Computed properties of Ti2NiF9 (P-3m1)

This crystal was built from Ti2MnF9 (P-3m1; itself a constructed crystal) by replacing Mn by Ni.

PBEsol: plane-wave DFT (our DFT code), gave the structure
HSE06: hybrid DFT (our DFT code), relaxed for itself
CHGNet 0.3.0: machine-learned potential, relaxed for itself

Computing times, on virtual CPUs of a shared AMD EPYC server
Method | k-points | One run
PBEsol (our DFT code) | 6×6×4 | 36 s on 1 CPU
r2SCAN (our DFT code) | 6×6×4 | 34 s on 1 CPU
TM (VASP) | 6×6×4 | not given
HSE06 (our DFT code) | 6×6×4 | 44 s on 8 CPUs
HSE12 (our DFT code) | 6×6×4 | 49 s on 8 CPUs
HSE06 (VASP) | 8×8×6 | not given
CHGNet 0.3.0 | n/a | under 1 s on 1 CPU
One run is the wall time to compute the 12-atom cell from scratch, at fixed geometry with those k-points, plus any analysis of its bands, orbitals and charges, which differs between methods. HSE06 (VASP) takes its exact exchange from every second k-point along each axis.

HSE06 tends to make a metal's bands too wide and its moments too large, so a GGA is often nearer to measurement. Bulk Ti2NiF9 was computed with parallel spins. At its relaxed geometry under PBEsol, the lower of two antiparallel starts ends within 15 meV per magnetic atom, so the true order is left open.

The crystal is trigonal (P-3m1). Its primitive cell in POSCAR format:
Ti2NiF9
1.0
5.464 0 0
-2.732 4.7319 0
0 0 6.7455
F Ti Ni
9 2 1
Direct
0.5 0 0.5
0 0.5 0.5
0.5 0.5 0.5
0.1702 0.8298 0.1774
0.8298 0.1702 0.8226
0.1702 0.3404 0.1774
0.8298 0.6596 0.8226
0.6596 0.8298 0.1774
0.3404 0.1702 0.8226
0.3333 0.6667 0.3259
0.6667 0.3333 0.6741
0 0 0

Formation energy (eV/atom): PBEsol gives −2.959
Spin moment per atom (μB): PBEsol gives 0.18, HSE06 gives 0.25
Volume per atom (Å³): PBEsol gives 14.53, CHGNet 0.3.0 gives 15.15
Bulk modulus (GPa): PBEsol gives 87, CHGNet 0.3.0 gives 91

It has no band gap in PBEsol, and the states at the Fermi level are mainly Ti d and Ni d. It has none in HSE06 or HSE12 either. Local-orbital LDA in the program CP2K has no result, as it didn't converge within the allowed steps. PBEsol+DMFT in the program w2dynamics has no result, as its self-consistent loop didn't settle.

At 0 K, PBEsol finds no imaginary vibration at the zone centre, though r2SCAN in our DFT code finds it unstable, with imaginary vibration at the zone centre (down to 557i cm⁻¹).